Relaxed crystal structures

MgSnO3 (R-3), relaxed in r2SCAN:
{"group": "R-3", "cell": {"a": 5.265, "c": 14.102}, "sites": [["Mg", "6c", 0, 0, 0.1435], ["Sn", "6c", 0, 0, 0.3523], ["O", "18f", 0.0056, 0.3031, 0.2512]]}

MgAl2SnN4 (Pmn21), relaxed in r2SCAN:
{"group": "Pmn2_1", "cell": {"a": 6.496, "b": 5.66, "c": 5.232}, "sites": [["Al", "4b", 0.2499, 0.3391, 0], ["Mg", "2a", 0, 0.8243, -0.006], ["Sn", "2a", 0, 0.1705, 0.4984], ["N", "4b", 0.2475, 0.3544, 0.3605], ["N", "2a", 0, 0.8175, 0.3983], ["N", "2a", 0, 0.1865, 0.8968]]}

MgZnSnO4 (Imma), relaxed in r2SCAN:
{"group": "Imma", "cell": {"a": 6.007, "b": 6.22, "c": 8.587}, "sites": [["Mg", "4c", 0.25, 0.25, 0.25], ["Zn", "4e", 0, 0.25, 0.6409], ["Sn", "4a", 0, 0, 0], ["O", "8h", 0, 0.0193, 0.2363], ["O", "8i", 0.2337, 0.25, 0.0043]]}

Cu2MgSnTe4 (I-42m), relaxed in r2SCAN:
{"group": "I-42m", "cell": {"a": 6.231, "c": 12.361}, "sites": [["Cu", "4d", 0, 0.5, 0.25], ["Mg", "2a", 0, 0, 0], ["Sn", "2b", 0, 0, 0.5], ["Te", "8i", 0.2501, 0.2501, 0.1402]]}

MgZnSnO4 (P4122), relaxed in r2SCAN:
{"group": "P4_122", "cell": {"a": 6.098, "c": 8.622}, "sites": [["Mg", "4a", 0, 0.232, 0], ["Sn", "4b", 0.5, 0.2333, 0], ["Zn", "4c", 0.2504, 0.2504, 0.375], ["O", "8d", 0.9881, 0.7478, 0.2587], ["O", "8d", 0.5237, 0.2539, 0.2406]]}
